Relaxed structures: amorphous SiO2/HfO2 with an oxide layer of 75% B and 25% V

Each slab has the added oxide between SiO2 below and HfO2 above. Learned potentials melted, quenched and relaxed it. DFT then relaxed only its middle, for up to 12 steps.

A slab (B6Hf24O110Si24V2), relaxed in r2SCAN:
166
Lattice="10.5 0 0 0 10.5 0 0 0 29" pbc="T T F"
O 8.34 2.939 5.151
O 9.342 5.638 5.39
O 2.795 9.296 5.581
O 4.373 0.968 5.739
O 0.444 3.66 5.749
O 0.24 7.899 5.715
Si 9.357 4.074 5.837
O 2.63 5.498 5.856
O 7.881 7.636 6.112
O 5.598 9.187 6.161
O 5.832 3.13 6.279
Si 9.432 7.019 6.258
Si 4.148 9.952 6.287
O 2.979 3.093 6.356
O 5.072 6.774 6.449
Si 1.805 4.212 6.481
Si 1.552 8.604 6.454
Si 4.413 2.364 6.587
Si 7.42 2.819 6.559
Si 6.339 7.835 6.726
Si 3.541 6.37 6.904
O 8.438 3.956 7.235
O 2.469 7.542 7.319
O 0.802 9.751 7.317
O 7.462 1.465 7.492
O 9.897 6.681 7.798
O 1.189 4.68 7.938
O 3.784 10.035 7.879
O 4.423 2.023 8.176
O 3.766 5.393 8.178
O 6.7 7.83 8.303
O 9.77 1.144 8.543
Si 0.62 0.262 8.557
O 1.883 1.278 8.557
Si 3.447 0.871 8.741
Si 0.252 5.694 8.799
Si 8.202 1.289 8.947
O 7.784 2.652 9.721
O 9.652 4.893 9.69
Si 4.287 5.35 9.742
O 5.839 5.787 9.653
Si 6.574 7.223 9.783
O 1.109 6.502 9.902
O 0.684 9.806 9.855
O 7.94 0.086 10.012
O 3.79 0.485 10.244
O 4.089 3.83 10.285
O 7.998 6.86 10.428
O 5.826 8.316 10.72
Si 8.834 5.565 10.92
O 3.777 6.312 10.997
Si 7.555 2.914 11.302
Si 0.874 6.611 11.518
Si 0.726 9.643 11.456
Si 8.325 0.175 11.624
O 6.021 2.744 11.732
O 7.989 4.42 11.668
Si 3.419 0.481 11.813
Si 4.501 3.251 11.759
O 1.141 8.149 11.888
O 9.883 6.198 11.964
O 9.736 9.989 11.982
O 1.878 0.094 12.06
O 8.39 1.743 12.051
Si 5.807 9.037 12.165
O 3.628 2.01 12.273
O 1.802 5.582 12.342
O 4.458 9.894 12.446
O 7.108 9.958 12.386
Si 3.392 5.797 12.531
O 4.271 4.467 12.8
O 5.937 7.873 13.31
O 3.553 6.703 13.879
O 10.469 1.458 14.395
O 2.728 1.057 14.634
O 0.298 3.826 14.634
O 1.751 8.566 14.621
V 5.563 7.762 15.016
O 9.215 10.025 14.986
B 10.348 0.3 15.136
O 1.154 5.989 15.079
B 10.469 2.593 15.151
V 2.364 7.197 15.24
B 0.184 5.001 15.322
B 3.472 1.899 15.387
O 3.298 3.269 15.509
O 4.195 8.661 15.466
O 5.6 6.203 15.645
O 6.819 8.6 15.845
Hf 2.704 10.085 15.998
O 0.722 10.403 16.111
O 9.754 5.286 16.24
O 4.299 1.207 16.252
O 10.146 2.452 16.465
Hf 8.459 9.338 16.607
B 3.096 3.823 16.743
O 3.333 5.155 16.989
O 2.401 7.688 16.963
Hf 5.314 5.34 17.512
O 9.388 7.828 17.548
O 2.717 3.006 17.795
O 5.435 3.343 17.844
O 7.228 6.265 17.823
O 8.364 0.376 17.855
O 2.813 0.063 17.956
O 8.121 3.679 18.072
Hf 9.22 5.512 18.126
Hf 4.404 1.491 18.326
Hf 9.493 2.198 18.265
O 5.584 10.34 18.302
B 10.441 7.979 18.44
O 4.734 7.048 18.576
O 0.041 4.046 18.819
O 0.511 6.778 18.789
Hf 2.706 7.009 18.948
O 0.291 9.185 18.926
O 0.558 1.594 19.377
Hf 7.049 0.138 19.519
Hf 1.759 3.411 19.564
Hf 6.769 3.47 19.581
Hf 6.631 6.91 19.636
Hf 1.695 10.419 19.582
O 5.648 5.098 19.69
O 5.742 1.772 19.873
O 2.731 5.2 19.902
O 7.641 8.712 19.887
O 3.033 1.702 20.021
O 8.278 1.832 20.014
O 8.221 5.471 20.041
O 2.855 8.69 20.018
O 1.736 0 21.689
O 6.987 0 21.679
O 1.736 3.499 21.688
O 6.987 3.499 21.679
O 1.737 6.998 21.69
O 6.988 6.998 21.678
O 4.262 3.494 21.884
O 9.514 3.496 21.879
O 4.262 6.993 21.882
O 9.515 6.996 21.877
O 4.262 10.494 21.884
O 9.513 10.494 21.88
Hf 3.149 1.745 22.176
Hf 8.401 1.745 22.164
Hf 3.149 5.244 22.175
Hf 8.401 5.245 22.163
Hf 3.15 8.744 22.174
Hf 8.402 8.744 22.163
Hf 0.484 3.494 23.271
Hf 5.738 3.493 23.266
Hf 0.483 6.994 23.271
Hf 5.738 6.993 23.265
Hf 0.484 10.493 23.272
Hf 5.738 10.493 23.266
O 1.778 1.748 23.648
O 7.031 1.747 23.636
O 1.778 5.245 23.647
O 7.031 5.246 23.634
O 1.779 8.747 23.645
O 7.03 8.746 23.633
O 4.591 1.744 23.697
O 9.837 1.744 23.692
O 4.591 5.244 23.697
O 9.837 5.246 23.693
O 4.59 8.743 23.697
O 9.837 8.743 23.694

A slab (B6Hf24O110Si24V2), relaxed in r2SCAN:
166
Lattice="10.5 0 0 0 10.5 0 0 0 29" pbc="T T F"
O 6.88 1.986 5.263
O 9.453 3.037 5.252
O 0.9 5.006 5.356
O 8.8 5.603 5.477
O 7.811 8.13 5.498
O 8.746 0.333 5.636
O 3.539 5.602 5.654
Si 8.409 1.913 5.839
O 6.226 5.941 5.756
O 4.389 0.881 5.915
Si 9.922 4.499 5.872
O 1.839 7.519 5.867
O 4.967 3.49 5.962
Si 2.026 5.938 6.12
Si 7.684 6.596 6.099
Si 5.539 1.998 6.186
O 10.185 8.838 6.185
Si 8.664 9.329 6.246
O 2.057 10.131 6.167
Si 4.941 5.082 6.272
Si 1.22 8.806 6.609
Si 3.386 0.126 6.957
O 8.416 2.32 7.41
O 10.035 4.465 7.501
O 3.985 9.291 7.642
O 5.978 1.661 7.731
O 1.813 5.718 7.721
O 7.998 6.759 7.714
O 8.048 9.364 7.766
O 4.933 5.23 7.876
O 3.024 1.074 8.2
O 1.264 8.725 8.231
O 1.68 3.224 8.298
Si 0.859 4.606 8.415
O 5.887 7.891 8.425
Si 7.259 2.281 8.525
Si 7.469 8.053 8.566
Si 4.512 8.521 8.944
Si 2.798 2.383 9.083
O 6.76 3.713 9.1
Si 5.269 4.352 9.181
O 4.175 3.177 9.307
O 10.134 10.433 9.411
O 3.573 7.3 9.477
Si 0.728 9.251 9.637
O 7.859 1.409 9.728
O 0.498 4.903 9.963
O 7.784 8.165 10.146
O 4.818 9.447 10.249
Si 9.165 0.773 10.422
O 5.147 5.346 10.443
O 2.225 2.051 10.537
O 0.082 8.011 10.459
O 1.938 9.794 10.575
Si 3.936 6.37 10.772
O 10.088 1.904 11.11
O 2.672 5.515 11.258
Si 1.141 5.052 11.453
O 8.599 10.275 11.545
Si 7.87 8.839 11.633
Si 1.092 2.119 11.676
Si 4.838 8.942 11.806
O 4.429 7.376 11.928
Si 10.483 7.728 12.059
Si 2.063 9.923 12.2
O 1.099 3.639 12.265
O 0.339 6.169 12.309
O 6.393 9.016 12.296
O 8.929 7.95 12.519
O 3.643 9.751 12.589
O 1.498 0.884 12.669
O 1.065 8.742 12.782
O 7.029 1.098 13.707
O 8.609 3.339 14.355
O 2.347 6.702 14.607
V 7.374 2.128 14.848
B 9.452 4.105 15.085
O 9.065 5.464 15.22
O 4.485 5.855 15.34
B 3.088 5.831 15.379
B 1.786 7.646 15.421
O 5.886 2.976 15.49
O 0.369 7.692 15.538
O 0.061 3.633 15.68
V 9.44 6.928 16.084
O 2.496 8.435 16.231
O 7.938 1.389 16.258
O 2.489 5.045 16.287
O 8.221 8.054 16.272
O 1.675 2.031 16.515
B 0.904 3.112 16.616
B 5.032 5.786 16.568
B 6.035 3.58 16.664
O 6.184 4.982 16.781
O 4.417 6.312 17.674
O 9.544 6.341 17.716
O 6.232 2.978 17.895
O 0.927 3.71 17.932
O 3.766 10.407 18.016
O 1.227 10.283 18.147
O 6.492 10.283 18.107
O 9.027 10.321 18.1
O 3.61 3.246 18.175
O 8.8 3.334 18.156
Hf 2.512 8.743 18.199
Hf 2.542 1.475 18.286
Hf 7.844 1.47 18.329
Hf 2.618 5.038 18.315
O 1.637 6.859 18.286
O 6.908 6.87 18.345
Hf 7.767 8.73 18.301
Hf 7.879 5.082 18.509
O 4.09 8.394 19.506
Hf 10.325 3.328 19.643
Hf 0.132 6.794 19.636
Hf 5.29 6.771 19.609
O 9.317 8.379 19.598
Hf 5.138 10.293 19.596
Hf 10.389 10.276 19.615
Hf 5.031 3.214 19.667
O 4.006 1.496 19.94
O 9.288 1.553 19.855
O 1.296 1.677 19.946
O 4.057 5.115 19.858
O 9.277 5.168 19.924
O 6.552 1.583 20.026
O 6.574 4.893 20.014
O 1.32 4.984 20.063
O 1.312 8.598 20.086
O 6.566 8.634 20.09
O 0.174 3.298 21.725
O 5.425 3.303 21.733
O 0.173 6.801 21.725
O 5.425 6.803 21.732
O 0.175 10.303 21.729
O 5.426 10.305 21.733
O 2.705 3.304 21.921
O 7.954 3.305 21.927
O 2.704 6.802 21.925
O 7.954 6.806 21.932
O 2.706 10.302 21.924
O 7.955 10.307 21.927
Hf 1.59 1.552 22.206
Hf 6.84 1.555 22.216
Hf 1.592 5.051 22.207
Hf 6.842 5.055 22.217
Hf 1.592 8.552 22.209
Hf 6.843 8.556 22.215
Hf 4.176 3.302 23.316
Hf 9.43 3.302 23.314
Hf 4.178 6.801 23.317
Hf 9.432 6.803 23.317
Hf 4.178 10.302 23.316
Hf 9.429 10.305 23.316
O 0.227 1.553 23.685
O 3.033 1.555 23.732
O 5.475 1.552 23.693
O 8.284 1.556 23.741
O 0.228 5.051 23.682
O 3.033 5.052 23.738
O 5.476 5.054 23.692
O 8.286 5.053 23.743
O 0.228 8.548 23.685
O 3.033 8.553 23.739
O 5.476 8.552 23.689
O 8.286 8.559 23.742

A slab (B6Hf24O110Si24V2), relaxed in r2SCAN:
166
Lattice="10.5 0 0 0 10.5 0 0 0 29" pbc="T T F"
O 8.882 0.385 5.004
O 0.942 1.291 5.097
O 3.593 0.827 5.231
O 0.524 9.231 5.226
O 6.196 0.616 5.316
O 0.556 6.672 5.458
Si 10.387 0.167 5.583
O 2.601 3.229 5.739
Si 7.65 1.052 5.849
Si 2.325 1.642 5.84
O 7.774 2.646 5.797
O 9.667 4.363 5.955
O 2.803 8.039 5.963
O 5.389 7.23 6.146
Si 1.197 8.036 6.079
Si 4.857 0.524 6.214
O 7.023 5.058 6.219
Si 0.125 5.529 6.524
Si 8.195 3.984 6.576
O 4.294 5.002 6.55
Si 5.708 5.776 6.807
Si 4.173 8.086 6.823
O 4.696 9.592 6.916
Si 2.924 4.26 6.954
O 10.269 0.291 7.194
O 1.544 5.079 7.184
O 7.701 0.554 7.401
O 2.305 1.253 7.443
O 4.858 1.587 7.472
O 9.619 6.216 7.618
O 0.794 8.129 7.676
O 8.791 8.791 8.098
Si 8.999 10.402 8.104
O 8.339 3.732 8.172
Si 3.509 1.893 8.35
O 3.883 7.493 8.317
O 3.242 3.494 8.359
O 5.988 5.991 8.395
Si 9.894 7.629 8.355
Si 4.918 6.785 9.374
O 9.191 0.451 9.59
Si 8.2 3.95 9.741
O 3.478 1.188 9.811
O 10.156 7.435 9.924
O 8.494 5.467 10.125
O 6.667 3.716 10.241
O 3.99 5.838 10.284
O 0.98 1.458 10.441
O 5.729 7.719 10.421
O 9.24 2.944 10.464
Si 9.872 1.467 10.635
Si 2.361 0.749 10.917
Si 9.207 6.626 10.955
O 2.196 9.633 11.116
O 8.13 7.662 11.508
O 6.719 9.91 11.451
Si 6.664 8.29 11.614
Si 6.103 3.629 11.741
Si 3.644 5.258 11.743
O 4.522 3.883 11.859
O 2.064 5.035 11.968
B 1.381 8.897 11.968
O 9.552 0.975 12.133
O 10.062 5.962 12.122
O 6.438 2.145 12.229
O 1.621 7.572 12.191
O 2.748 1.346 12.376
O 0.316 9.498 12.579
O 6.971 4.661 12.72
Si 1.06 6.118 12.701
V 6.383 0.513 12.796
O 4.147 6.243 12.927
B 10.282 0.192 12.986
O 6.214 8.059 13.143
O 4.704 0.331 13.313
B 3.639 1.2 13.4
B 7.45 4.343 13.925
O 7.444 0.407 13.968
O 10.443 0.627 14.253
O 0.936 5.729 14.257
B 4.107 6.162 14.298
O 3.477 1.934 14.531
O 8.753 4.498 14.5
Si 6.08 7.841 14.739
O 6.913 3.433 14.848
O 1.955 8.384 14.774
O 3.688 5.026 14.923
O 4.573 7.246 14.999
B 8.201 3.454 15.358
O 7.024 6.68 15.37
O 0.908 3.214 15.495
Hf 2.879 3.406 15.603
O 6.34 9.208 15.556
Hf 10.464 5.101 15.903
Hf 10.339 1.28 16.048
O 8.92 2.803 16.232
V 1.52 8.292 16.276
O 0.323 7.041 16.444
O 0.685 9.856 16.647
O 2.818 6.979 17.147
O 8.719 0.49 17.179
O 8.754 5.294 17.198
O 3.134 9.423 17.274
Hf 6.959 9.891 17.298
Hf 6.966 6.368 17.362
O 3.521 3.014 17.456
O 5.985 4.632 17.522
O 5.991 1.137 17.605
O 1.107 1.587 17.612
O 1.073 4.738 17.686
O 5.507 7.97 17.719
O 8.223 8.173 17.667
Si 3.898 8.071 17.779
Hf 5.467 2.905 18.255
Hf 1.649 10.288 18.519
O 0.973 8.334 18.796
Hf 1.878 3.036 18.93
Hf 1.764 6.397 18.944
Hf 8.852 1.313 19.101
Hf 9.062 4.74 19.133
Hf 9.438 8.39 19.19
O 7.437 2.926 19.328
O 10.191 2.983 19.272
O 3.415 7.868 19.313
O 2.872 1.216 19.351
O 2.965 4.739 19.371
O 7.458 6.153 19.43
O 10.229 6.33 19.444
O 7.554 10.064 19.412
O 10.254 10.373 19.388
O 4.985 2.909 20.314
O 5.01 9.911 20.592
O 4.984 6.397 20.732
O 8.495 8.172 21.016
Hf 3.906 1.06 21.14
O 8.413 1.235 21.097
O 2.491 2.936 21.137
O 8.448 4.58 21.099
O 2.438 6.428 21.143
Hf 3.961 4.716 21.176
Hf 4.049 8.18 21.226
O 2.562 9.884 21.189
Hf 6.923 2.906 21.449
Hf 6.922 6.41 21.448
Hf 6.923 9.907 21.452
O 6.033 1.157 22.074
O 0.008 2.897 22.105
O 6.034 4.657 22.067
O 0.007 6.403 22.108
O 6.032 8.157 22.075
O 0.007 9.901 22.116
Hf 9.444 1.155 22.821
Hf 9.446 4.655 22.808
Hf 9.445 8.155 22.817
O 3.085 1.153 22.994
Hf 1.758 2.902 23.041
O 3.087 4.657 22.993
Hf 1.759 6.404 23.043
O 3.089 8.155 23.005
Hf 1.76 9.901 23.047
O 8.23 2.905 23.168
O 8.229 6.399 23.164
O 8.228 9.901 23.174
O 0.719 1.155 23.89
O 0.72 4.65 23.881
O 0.718 8.149 23.888

A slab (B6Hf24O110Si24V2), relaxed in r2SCAN:
166
Lattice="10.5 0 0 0 10.5 0 0 0 29" pbc="T T F"
O 8.595 2.858 5.189
O 0.786 3.398 5.365
O 10.207 0.818 5.453
O 5.875 2.416 5.51
O 2.65 5.409 5.527
O 3.262 2.797 5.664
O 3.583 8.041 5.737
O 1.741 9.798 5.729
Si 10.053 2.413 5.791
O 4.184 0.282 5.949
Si 7.246 3.088 6.09
Si 2.167 3.931 6.068
O 9.866 8.601 6.147
Si 4.482 1.883 6.194
O 5.073 6.066 6.301
Si 3.532 6.531 6.341
O 7.477 7.368 6.339
Si 3.209 9.513 6.325
Si 0.245 10.005 6.263
O 7.181 4.684 6.372
Si 6.567 6.095 6.876
Si 8.673 8.107 7.171
O 10.048 2.59 7.401
O 7.49 2.323 7.499
O 2.063 4.099 7.703
O 4.572 2.184 7.783
O 2.935 6.519 7.862
O 3.147 9.309 7.927
O 0.291 10.341 7.853
O 8.343 9.506 7.966
Si 8.811 2.454 8.421
O 8.938 7.068 8.44
O 6.499 6.269 8.497
Si 2.335 5.307 8.773
Si 9.527 10.202 8.863
O 6.185 0.311 9.226
Si 5.075 1.534 9.178
O 9.019 1.148 9.342
O 8.711 3.717 9.421
Si 7.654 6.895 9.436
Si 3.408 9.688 9.481
O 1.031 5.821 9.587
O 3.732 0.772 9.707
O 3.309 4.603 9.853
O 4.69 8.803 9.942
O 7.21 8.329 10.005
O 5.633 2.755 10.063
O 9.902 9.343 10.164
Si 6.122 9.486 10.192
O 2.292 9.353 10.589
O 7.985 5.94 10.659
Si 8.566 4.441 10.863
Si 0.691 5.81 11.189
Si 3.288 4.427 11.467
O 10.048 4.674 11.496
Si 5.873 3.294 11.58
O 0.146 7.264 11.634
Si 10.143 8.801 11.667
O 6.283 9.947 11.75
O 7.442 3.674 11.761
O 4.882 4.586 11.839
O 2.094 5.44 11.947
O 2.918 2.976 12.117
Si 2.277 9.654 12.205
O 5.345 2.085 12.537
O 8.73 8.873 12.494
O 0.682 9.745 12.473
O 3.134 0.443 12.656
O 8.242 1.014 12.738
V 7.573 10.115 12.927
Si 3.776 1.889 12.995
O 2.813 8.355 12.999
O 4.215 6.408 14.147
Si 3.578 7.875 14.329
O 4.772 8.982 14.501
O 3.842 2.1 14.608
B 3.891 5.152 14.584
O 2.601 4.749 14.694
O 7.002 9.78 14.654
O 0.967 2.161 14.915
O 4.87 4.254 14.925
B 6.038 8.78 14.926
O 9.653 0.547 15.184
O 9.752 4.521 15.161
B 4.404 3.043 15.435
B 10.385 1.627 15.524
O 6.348 7.637 15.568
O 2.619 7.916 15.633
Hf 1.068 4.033 15.675
B 7.559 7.197 16.107
O 7.215 2.425 16.195
O 8.512 8.162 16.302
O 7.645 5.887 16.422
Hf 8.391 4.053 16.459
O 1.202 6.185 16.542
Hf 8.466 10.115 16.483
O 9.997 2.379 16.704
B 1.982 7.292 16.656
O 4.472 2.824 16.784
O 6.71 10.483 17.462
Hf 6.021 1.949 17.685
O 1.422 3.891 17.721
O 9.742 10.426 17.93
O 2.075 7.827 17.957
O 9.435 4.487 18.167
O 4.813 8.071 18.177
O 10.016 7.503 18.416
O 4.636 0.473 18.519
O 1.642 0.591 18.507
Hf 0.567 5.759 18.513
Hf 0.467 2.231 18.582
O 7.086 3.156 18.819
Hf 0.639 9.257 18.817
V 5.692 9.378 18.759
O 7.2 8.792 19.288
O 2.232 5.802 19.633
Hf 3.47 7.55 19.766
Hf 3.188 0.74 19.882
O 2.129 2.577 19.888
Hf 8.378 4.204 19.918
O 7.46 5.929 19.871
Hf 8.64 7.497 19.928
Hf 3.486 4.107 19.999
O 2.328 9.257 20.071
O 9.877 2.607 20.163
O 4.627 2.453 20.268
O 4.596 5.845 20.324
O 10.007 5.785 20.346
O 4.838 9.29 20.34
O 10.012 9.141 20.395
O 3.513 0.605 21.986
O 8.764 0.611 21.98
O 3.51 4.109 21.983
O 8.758 4.111 21.981
O 3.512 7.609 21.986
O 8.761 7.603 21.983
O 0.789 0.604 22.182
O 6.041 0.605 22.172
O 0.787 4.105 22.186
O 6.037 4.105 22.174
O 0.789 7.599 22.184
O 6.039 7.606 22.174
Hf 4.923 2.354 22.464
Hf 10.175 2.354 22.467
Hf 4.923 5.855 22.463
Hf 10.173 5.852 22.473
Hf 4.922 9.356 22.468
Hf 10.176 9.352 22.467
Hf 2.26 0.603 23.571
Hf 7.51 0.605 23.563
Hf 2.261 4.103 23.572
Hf 7.507 4.104 23.565
Hf 2.26 7.601 23.573
Hf 7.508 7.604 23.565
O 3.553 2.354 23.937
O 8.801 2.357 23.936
O 3.556 5.855 23.94
O 8.802 5.854 23.945
O 3.554 9.357 23.943
O 8.802 9.358 23.934
O 1.112 2.353 23.998
O 6.36 2.355 23.991
O 1.114 5.852 24.004
O 6.361 5.855 23.989
O 1.112 9.351 23.996
O 6.362 9.355 23.991

A slab (B6Hf24O110Si24V2), relaxed in r2SCAN:
166
Lattice="10.5 0 0 0 10.5 0 0 0 29" pbc="T T F"
O 2.804 2.815 5.28
O 8.186 3.61 5.261
O 5.684 2.677 5.427
O 4.209 0.537 5.491
O 9.304 6.249 5.517
O 7.726 0.898 5.645
O 0.268 4.088 5.601
O 0.856 7.983 5.702
Si 4.201 2.12 5.853
Si 7.235 2.443 5.935
Si 9.264 4.665 5.934
O 8.827 8.846 5.944
O 6.186 9.282 5.923
O 3.549 8.567 6.01
Si 1.425 3.113 6.171
Si 9.853 7.605 6.254
Si 4.667 9.713 6.311
Si 7.643 9.903 6.336
O 0.707 1.694 6.565
Si 2.077 8.446 6.686
O 1.689 9.894 7.291
O 4.124 2.274 7.458
O 8.797 4.752 7.489
O 7.365 2.613 7.558
O 1.978 3.761 7.557
Si 0.971 0.713 7.848
O 2.145 7.383 7.919
O 10.065 7.369 7.88
O 4.688 10.034 7.9
O 7.71 10.076 7.947
Si 2.926 2.761 8.425
Si 7.881 3.848 8.475
O 10.11 0.345 8.611
O 1.993 1.491 8.855
Si 0.854 7.152 8.883
Si 8.646 10.481 9.152
O 6.647 4.514 9.319
Si 4.597 9.71 9.515
O 8.957 3.417 9.647
O 3.571 3.552 9.62
O 4.968 8.12 9.617
O 0.955 5.803 9.781
O 0.874 8.268 10.03
O 8.932 9.157 10.041
O 7.984 1.046 10.165
O 3.257 10.075 10.292
O 5.796 10.382 10.385
O 3.864 6.006 10.501
Si 10.367 9.252 10.76
Si 3.591 4.477 10.896
Si 6.51 4.808 10.921
Si 4.913 7.178 10.901
O 0.551 0.117 11.071
O 6.323 6.378 11.154
Si 6.927 0.524 11.298
Si 9.1 3.524 11.274
Si 0.967 5.454 11.389
O 5.103 4.056 11.587
O 2.237 4.491 11.739
O 10.12 4.685 11.686
O 7.66 4.125 11.769
O 3.688 2.004 11.89
Hf 2.444 0.353 12.03
O 9.473 2.225 12.111
O 6.346 1.73 12.197
O 4.508 7.897 12.263
O 9.966 8.551 12.304
O 7.684 9.977 12.295
O 1.025 6.697 12.419
Si 4.999 2.524 12.595
B 0.897 8.019 12.627
B 10.389 1.471 12.844
O 1.772 8.934 12.854
O 1.199 1.679 12.951
Si 8.973 9.647 13.212
O 3.818 10.225 13.395
O 9.799 0.436 13.585
Si 4.303 8.731 13.64
O 4.971 3.088 14.069
O 5.834 8.991 14.238
O 8.556 8.825 14.536
O 3.672 7.737 14.742
V 7.054 9.272 15.384
O 2.431 2.592 15.459
B 3.165 6.758 15.543
O 3.618 5.489 15.607
Hf 4.086 3.535 15.827
O 7.08 0.361 15.875
B 1.789 1.499 15.899
O 0.462 1.465 16.164
O 2.509 0.368 16.35
O 2.085 7.203 16.349
O 4.649 1.408 16.644
O 6.643 8.29 16.686
O 5.922 3.718 16.839
O 0.603 4.918 16.767
B 3.746 0.428 16.897
Hf 6.567 1.765 17.484
V 1.015 6.42 17.487
O 8.498 2.109 17.808
B 10.38 4.208 17.755
O 9.098 4.512 17.936
O 4.026 9.965 17.893
Hf 10.377 1.279 18.014
O 3.622 3.574 18.016
O 10.056 7.089 17.98
O 9.56 10.036 18.152
O 4.769 6.726 18.366
Hf 5.669 8.658 18.45
O 0.562 3.301 18.55
Hf 5.472 4.677 18.613
O 6.625 0.043 18.673
O 1.812 5.78 18.871
O 1.646 1.136 19.163
O 6.439 2.885 19.222
O 7.158 5.335 19.437
O 7.269 8.161 19.436
O 2.022 8.434 19.441
Hf 2.687 2.987 19.612
Hf 8.393 3.401 19.572
Hf 8.739 6.67 19.608
Hf 3.241 6.885 19.744
Hf 8.389 9.998 19.683
Hf 2.909 10.169 19.701
O 3.957 1.525 20.143
O 9.296 1.476 20.13
O 4.091 4.875 20.18
O 4.459 8.627 20.175
O 9.608 4.987 20.303
O 9.57 8.433 20.287
O 3.048 3.229 21.826
O 8.299 3.237 21.829
O 3.054 6.735 21.825
O 8.302 6.733 21.83
O 3.052 10.24 21.829
O 8.303 10.233 21.829
O 0.327 3.235 22.025
O 5.577 3.232 22.023
O 0.329 6.733 22.019
O 5.58 6.735 22.026
O 0.329 10.233 22.027
O 5.581 10.234 22.02
Hf 4.462 1.482 22.313
Hf 9.715 1.483 22.313
Hf 4.466 4.983 22.308
Hf 9.713 4.984 22.313
Hf 4.467 8.485 22.311
Hf 9.715 8.482 22.313
Hf 1.8 3.232 23.412
Hf 7.048 3.232 23.413
Hf 1.801 6.732 23.408
Hf 7.052 6.733 23.416
Hf 1.801 10.233 23.414
Hf 7.05 10.233 23.413
O 0.652 1.484 23.84
O 3.094 1.485 23.788
O 5.901 1.483 23.839
O 8.342 1.486 23.784
O 0.654 4.986 23.838
O 3.095 4.982 23.779
O 5.903 4.983 23.837
O 8.345 4.985 23.788
O 0.654 8.48 23.839
O 3.095 8.485 23.78
O 5.904 8.487 23.841
O 8.345 8.483 23.786

A slab (B6Hf24O110Si24V2), relaxed in r2SCAN:
166
Lattice="10.5 0 0 0 10.5 0 0 0 29" pbc="T T F"
O 7.322 1.73 5.376
O 6.641 9.567 5.456
O 9.236 10.458 5.485
O 7.495 7.1 5.642
O 0.609 8.67 5.601
O 7.77 4.581 5.694
O 1.306 0.767 5.845
Si 7.697 0.242 5.929
O 10.034 6.24 5.908
O 4.83 7.526 6.044
O 2.22 6.694 6.102
Si 0.179 10.134 6.139
Si 6.352 8.117 6.188
O 3.028 2.708 6.315
Si 7.357 3.101 6.283
Si 8.454 5.959 6.284
O 4.219 4.967 6.404
Si 0.727 7.261 6.402
Si 3.73 6.478 6.668
O 5.844 3.1 6.9
Si 1.938 1.7 7.017
Si 4.263 3.494 7.071
O 8.655 2.882 7.211
O 7.672 0.173 7.563
O 0.671 2.4 7.818
O 6.643 8.289 7.771
O 0.143 10.117 7.77
O 8.443 6.073 7.918
O 0.541 7.594 8.002
O 2.887 0.908 8.103
O 3.634 6.554 8.266
Si 9.725 2.888 8.399
Si 7.491 9.409 8.572
O 3.903 3.24 8.663
Si 0.024 8.908 8.85
O 10.012 4.357 9.034
O 8.919 8.784 9.049
Si 3.728 1.706 9.217
O 5.062 0.827 9.318
Si 8.758 5.338 9.309
O 9.102 2.054 9.658
O 7.561 4.244 9.673
Si 3.24 6.471 9.861
O 0.933 9.357 10.033
O 6.859 9.75 10.022
O 2.048 5.356 10.117
Si 7.961 2.864 10.47
O 9.128 6.33 10.525
Si 5.977 0.455 10.58
O 4.564 5.834 10.64
O 2.785 7.852 10.617
O 3.204 1.733 10.724
O 6.796 1.821 10.86
O 1.151 3.012 11.332
Si 1.634 8.839 11.433
Si 1.662 4.571 11.498
Si 1.991 1.654 11.782
Si 9.944 6.61 11.914
O 0.293 7.965 11.931
O 5.251 0.032 11.96
O 1.614 0.068 11.965
O 8.323 3.415 11.958
Si 4.591 5.137 12.105
O 0.432 5.357 12.227
O 5.626 3.854 12.351
O 3.052 4.686 12.404
Si 7.054 3.353 12.95
O 2.464 8.462 13.003
O 5.218 6.262 13.112
O 8.769 6.724 13.059
O 2.453 2.211 13.262
B 5.006 10.237 13.26
O 3.739 0.05 13.793
O 7.074 1.953 13.797
B 8.135 7.558 13.896
O 9.359 0.97 13.96
O 7.479 4.46 14.101
O 5.84 9.655 14.12
B 5.763 6.355 14.34
O 8.518 8.776 14.347
B 8.076 1.175 14.367
Si 2.938 1.308 14.467
O 6.892 7.202 14.533
V 2.252 9.18 14.527
O 1.661 0.435 15.043
O 0.685 8.662 15.014
O 5.223 5.758 15.43
Hf 9.873 10.138 15.398
O 3.918 2.016 15.518
O 7.801 0.513 15.561
V 7.904 4.16 15.73
Hf 6.804 9.124 15.75
O 3.316 8.75 15.756
O 9.106 3.014 16.012
O 8.609 5.616 16.236
O 6.458 3.562 16.502
O 8.667 8.985 16.798
O 5.752 7.859 17.046
Hf 5.05 2.276 17.072
O 5.66 10.468 17.188
O 10.465 0.522 17.366
Hf 4.898 5.763 17.36
O 0.733 3.722 17.711
O 3.991 3.841 17.701
Hf 10.067 5.332 17.72
Hf 4.126 9.009 17.726
O 3.431 7.027 17.846
O 0.408 7.146 17.773
O 3.224 0.629 17.97
Hf 9.342 2.186 17.97
O 7.602 1.514 18.382
O 8.479 4.118 18.5
Hf 9.093 8.244 18.527
B 7.65 5.228 18.739
O 6.317 5.319 18.705
O 8.459 6.358 18.802
O 2.388 9.048 18.973
Hf 1.2 0.234 19.079
B 3.606 1.376 19.051
Hf 6.512 0.043 19.19
O 4.92 1.702 19.299
Hf 1.858 7.114 19.25
Hf 1.938 3.89 19.368
O 7.789 9.177 19.532
O 10.427 1.901 19.621
O 0.395 5.419 19.618
O 10.492 9.148 19.635
O 4.992 9.231 19.555
O 2.553 1.924 19.718
O 2.976 5.479 19.695
O 1.183 0.273 21.287
O 6.432 0.273 21.277
O 1.182 3.771 21.284
O 6.43 3.776 21.277
O 1.183 7.277 21.283
O 6.431 7.273 21.275
O 3.904 0.277 21.47
O 9.157 0.274 21.477
O 3.901 3.774 21.469
O 9.155 3.775 21.477
O 3.905 7.275 21.477
O 9.154 7.277 21.471
Hf 5.021 2.026 21.756
Hf 10.272 2.025 21.769
Hf 5.018 5.524 21.758
Hf 10.268 5.527 21.762
Hf 5.021 9.026 21.756
Hf 10.273 9.024 21.767
Hf 2.439 0.274 22.868
Hf 7.684 0.273 22.863
Hf 2.434 3.773 22.866
Hf 7.682 3.774 22.863
Hf 2.434 7.274 22.867
Hf 7.681 7.274 22.862
O 1.14 2.026 23.244
O 6.388 2.027 23.23
O 1.137 5.528 23.235
O 6.384 5.525 23.234
O 1.143 9.023 23.242
O 6.389 9.025 23.231
O 3.584 2.024 23.286
O 8.829 2.024 23.29
O 3.579 5.52 23.287
O 8.827 5.527 23.286
O 3.585 9.027 23.286
O 8.831 9.022 23.29
